Monoclinic Ba3SrMg2P4 from first principles

This crystal was modelled from Ba2MgP2 (Cmc21; itself a constructed crystal) by replacing 25% of the Ba by Sr in an ordered pattern.

We optimised the atoms and lattice with plane-wave r2SCAN in our DFT code, keeping the symmetry. We then ran G0W0@HSE06 (VASP) on the result. For comparison we relaxed it with PBEsol (our DFT code).

Computing times, on virtual CPUs of a shared AMD EPYC server
Method | k-points | One run
r2SCAN (our DFT code) | 5×3×5 | 74 s on 1 CPU
PBEsol (our DFT code) | 5×3×5 | 41 s on 1 CPU
HSE06 (our DFT code) | 3×2×3 | 58 s on 1 CPU
G0W0@HSE06 (VASP) | 2×1×2 | not given
evGW@r2SCAN (VASP) | 2×1×2 | not given
One run is the wall time to compute the 10-atom cell from scratch, at fixed geometry with those k-points, plus any analysis of its bands, orbitals and charges, which differs between methods.

The G0W0@HSE06 gap is rough, as its basis and k-mesh aren't fully converged. The formation energy's elemental references include orthorhombic P.

data_Ba3SrMg2P4
_symmetry_space_group_name_H-M 'Cm'
_symmetry_Int_Tables_number 8
_cell_length_a 17.048
_cell_length_b 4.459
_cell_length_c 7.82
_cell_angle_alpha 90
_cell_angle_beta 90.69
_cell_angle_gamma 90
loop_
_atom_site_label
_atom_site_fract_x
_atom_site_fract_y
_atom_site_fract_z
Mg1 0.5909 0 0.6444
Mg2 0.4077 0 0.1527
P1 0.836 0 0.225
P2 0.1654 0 0.7193
P3 0.553 0 0.3113
P4 0.4438 0 0.7952
Sr1 0.9622 0 0.5002
Ba1 0.0401 0 0.0023
Ba2 0.7969 0 0.8271
Ba3 0.204 0 0.3308

At 0 K, r2SCAN finds no imaginary vibration at the zone centre. Its r2SCAN energy of mixing from Ba2MgP2 and Sr2MgP2 in the Cmc21 structure is −8 meV/atom.

Band gap (eV): r2SCAN gives 1.31, G0W0@HSE06 gives 1.85, PBEsol gives 0.90
Formation energy (eV/atom): r2SCAN gives −1.219, PBEsol gives −1.045
Volume per atom (Å³): r2SCAN gives 29.72, PBEsol gives 28.62
Mean static permittivity: r2SCAN gives 15.5

In r2SCAN the gap is indirect; the valence edge is mainly P p. evGW@r2SCAN tends to overestimate gaps. The self-consistent evGW@r2SCAN in the program VASP gives a band gap of 1.79 eV. Local-orbital rev-vdW-DF2 in the program CP2K has no result, as it failed a test of convergence.